Relaxed structures: P63/mmc SrAgP(10-10) on F-43m ScNiSb(100)

2 cells of SrAgP(10-10) on 4 of ScNiSb(100), with [0001] along [01-1]; the film is strained by +4.0% and −2.4% in the plane and +0.0% along its normal. The learned potential PET-MAD placed the film on the substrate, for up to three pairs of terminations. DFT then relaxed up to 6 Å on each side of the interface, with the rest of the substrate held and the rest of the film rigid, and the same atoms of each slab alone.

The interface (24 Ag, 32 Ni, 24 P, 32 Sb, 32 Sc and 24 Sr atoms), relaxed in r2SCAN+rVV10:
168
Lattice="0 8.5783 0 -8.5783 0 0 0 0 61.44" pbc="T T F"
Ni -4.287 2.142 6.879
Ni -8.576 6.431 6.879
Sb -0.002 0.063 7.994
Sb -0.002 4.222 7.999
Sb -4.291 4.352 7.994
Sb -4.291 8.511 7.999
Sc -6.446 2.144 8.124
Sc -2.136 2.144 8.124
Sc -6.425 6.433 8.124
Sc -2.156 6.433 8.124
Ni -6.432 4.287 9.609
Ni -2.144 4.288 9.61
Ni -6.433 8.577 9.61
Ni -2.143 8.576 9.609
Sc -4.289 0.002 11.079
Sb -6.439 2.143 11.11
Sb -2.142 2.142 11.111
Sc -4.288 4.286 11.079
Sc 0 4.291 11.079
Sb -6.431 6.431 11.111
Sb -2.15 6.433 11.11
Sc -8.577 8.575 11.079
Ni -4.289 2.145 12.596
Ni 0 2.145 12.596
Ni -4.289 6.434 12.596
Ni 0 6.434 12.596
Sb -4.289 0 14.112
Sb 0 0 14.112
Sc -6.434 2.145 14.112
Sc -2.145 2.145 14.112
Sb -4.289 4.289 14.112
Sb 0 4.289 14.112
Sc -6.434 6.434 14.112
Sc -2.145 6.434 14.112
Ni -6.434 0 15.629
Ni -2.145 0 15.629
Ni -6.434 4.289 15.629
Ni -2.145 4.289 15.629
Sc -4.289 0 17.145
Sc 0 0 17.145
Sb -6.434 2.145 17.145
Sb -2.145 2.145 17.145
Sc -4.289 4.289 17.145
Sc 0 4.289 17.145
Sb -6.434 6.434 17.145
Sb -2.145 6.434 17.145
Ni -4.289 2.145 18.662
Ni 0 2.145 18.662
Ni -4.289 6.434 18.662
Ni 0 6.434 18.662
Sb -4.289 0 20.178
Sb 0 0 20.178
Sc -6.434 2.145 20.178
Sc -2.145 2.145 20.178
Sb -4.289 4.289 20.178
Sb 0 4.289 20.178
Sc -6.434 6.434 20.178
Sc -2.145 6.434 20.178
Ni -6.434 0 21.695
Ni -2.145 0 21.695
Ni -6.434 4.289 21.695
Ni -2.145 4.289 21.695
Sc -4.289 0 23.211
Sc 0 0 23.211
Sb -6.434 2.145 23.211
Sb -2.145 2.145 23.211
Sc -4.289 4.289 23.211
Sc 0 4.289 23.211
Sb -6.434 6.434 23.211
Sb -2.145 6.434 23.211
Ni -4.289 2.145 24.727
Ni 0 2.145 24.727
Ni -4.289 6.434 24.727
Ni 0 6.434 24.727
Sb -4.29 0.006 26.223
Sc -6.44 2.155 26.245
Sc -2.139 2.155 26.245
Sb -4.29 4.285 26.246
Sb -0.001 4.294 26.246
Sc -6.428 6.424 26.245
Sc -2.151 6.424 26.245
Sb 0 8.573 26.223
Ni -6.434 0.001 27.688
Ni -2.145 0.001 27.688
Ni -6.434 4.29 27.761
Ni -2.146 4.29 27.761
Sc -4.29 0.035 29.235
Sc -0.001 8.547 29.235
Sb -6.463 2.047 29.298
Sb -2.117 2.047 29.297
Sc -4.29 4.07 29.251
Sc -0.002 4.511 29.25
Sb -6.406 6.534 29.296
Sb -2.174 6.534 29.297
Ni -0.001 2.473 30.686
Ni -4.291 6.107 30.686
Ag -6.436 4.294 31.125
Ag -2.146 4.291 31.126
P -0.002 4.155 32.265
P -4.291 4.426 32.265
Sr -6.428 2.071 33.337
Sr -2.153 2.071 33.339
Sr -6.442 6.512 33.34
Sr -2.139 6.512 33.339
P -4.291 0.019 34.499
P -0.002 8.565 34.499
Ag -4.29 4.321 34.716
Ag -0.001 4.264 34.716
Ag -6.435 0.004 35.881
Ag -2.146 0.003 35.881
P -6.435 4.293 35.926
P -2.146 4.293 35.926
Sr -4.289 2.148 37.157
Sr 0 2.148 37.157
Sr -4.292 6.438 37.157
Sr -0.003 6.438 37.157
P -6.436 0.004 38.41
P -2.147 0.004 38.41
Ag -6.436 4.293 38.427
Ag -2.146 4.293 38.427
Ag -4.292 0.004 39.694
Ag -0.003 0.004 39.694
P -4.291 4.295 39.711
P -0.002 4.295 39.711
Sr -6.434 2.148 40.963
Sr -2.144 2.148 40.963
Sr -6.436 6.438 40.962
Sr -2.147 6.438 40.962
P -4.291 0.004 42.215
P -0.002 0.004 42.215
Ag -4.291 4.293 42.232
Ag -0.002 4.293 42.232
Ag -6.436 0.004 43.5
Ag -2.147 0.004 43.5
P -6.436 4.295 43.517
P -2.147 4.295 43.517
Sr -4.289 2.148 44.769
Sr 0 2.148 44.769
Sr -4.292 6.438 44.768
Sr -0.003 6.438 44.768
P -6.436 0.004 46.021
P -2.147 0.004 46.021
Ag -6.436 4.293 46.038
Ag -2.146 4.293 46.038
Ag -4.292 0.004 47.305
Ag -0.003 0.004 47.305
P -4.291 4.295 47.322
P -0.002 4.295 47.322
Sr -6.434 2.148 48.574
Sr -2.144 2.148 48.574
Sr -6.436 6.438 48.574
Sr -2.147 6.438 48.574
P -4.293 0.005 49.814
P -0.004 0.005 49.814
Ag -4.292 4.291 49.85
Ag -0.003 4.291 49.85
Ag -6.436 0.01 51.082
Ag -2.147 0.01 51.082
P -6.438 4.293 51.25
P -2.149 4.293 51.25
Sr -4.291 2.155 52.3
Sr -0.002 2.155 52.3
Sr -4.294 6.429 52.298
Sr -0.005 6.429 52.298
P -6.444 8.574 53.586
P -2.155 8.574 53.586
Ag -4.3 0.005 54.61
Ag -0.011 0.005 54.61

The strained slab of P63/mmc SrAgP(10-10) alone (24 Ag, 24 P and 24 Sr atoms), relaxed in r2SCAN+rVV10:
72
Lattice="0 8.5783 0 -8.5783 0 0 0 0 38.4" pbc="T T F"
Ag -6.436 4.295 7.463
Ag -2.147 4.295 7.463
P -4.292 4.295 8.474
P -0.002 4.295 8.474
Sr -6.435 2.147 9.754
Sr -2.146 2.147 9.754
Sr -6.437 6.445 9.755
Sr -2.147 6.445 9.755
P -4.292 0.007 10.834
P -0.002 0.007 10.834
Ag -4.292 4.295 10.974
Ag -0.002 4.295 10.974
Ag -6.436 0.007 12.219
Ag -2.147 0.007 12.219
P -6.436 4.297 12.25
P -2.147 4.297 12.25
Sr -4.29 2.151 13.489
Sr -0.001 2.151 13.489
Sr -4.293 6.442 13.489
Sr -0.004 6.442 13.489
P -6.437 0.007 14.742
P -2.148 0.007 14.742
Ag -6.437 4.296 14.758
Ag -2.148 4.296 14.758
Ag -4.293 0.008 16.026
Ag -0.004 0.008 16.026
P -4.293 4.299 16.043
P -0.004 4.299 16.043
Sr -6.435 2.151 17.295
Sr -2.146 2.151 17.295
Sr -6.438 6.442 17.294
Sr -2.148 6.442 17.294
P -4.292 0.007 18.547
P -0.003 0.007 18.547
Ag -4.292 4.296 18.564
Ag -0.003 4.296 18.564
Ag -6.438 0.008 19.832
Ag -2.148 0.008 19.832
P -6.437 4.299 19.848
P -2.148 4.299 19.848
Sr -4.29 2.151 21.1
Sr -0.001 2.151 21.1
Sr -4.293 6.442 21.1
Sr -0.004 6.442 21.1
P -6.437 0.007 22.353
P -2.148 0.007 22.353
Ag -6.437 4.296 22.369
Ag -2.148 4.296 22.369
Ag -4.293 0.008 23.637
Ag -0.004 0.008 23.637
P -4.293 4.299 23.654
P -0.004 4.299 23.654
Sr -6.435 2.151 24.906
Sr -2.146 2.151 24.906
Sr -6.438 6.442 24.905
Sr -2.148 6.442 24.905
P -4.294 0.009 26.146
P -0.005 0.009 26.146
Ag -4.293 4.294 26.182
Ag -0.004 4.294 26.182
Ag -6.438 0.013 27.413
Ag -2.149 0.013 27.413
P -6.439 4.296 27.582
P -2.15 4.296 27.582
Sr -4.292 2.158 28.631
Sr -0.003 2.158 28.631
Sr -4.295 6.432 28.63
Sr -0.006 6.432 28.63
P -6.446 -0.001 29.918
P -2.157 -0.001 29.918
Ag -4.301 0.008 30.942
Ag -0.012 0.008 30.942
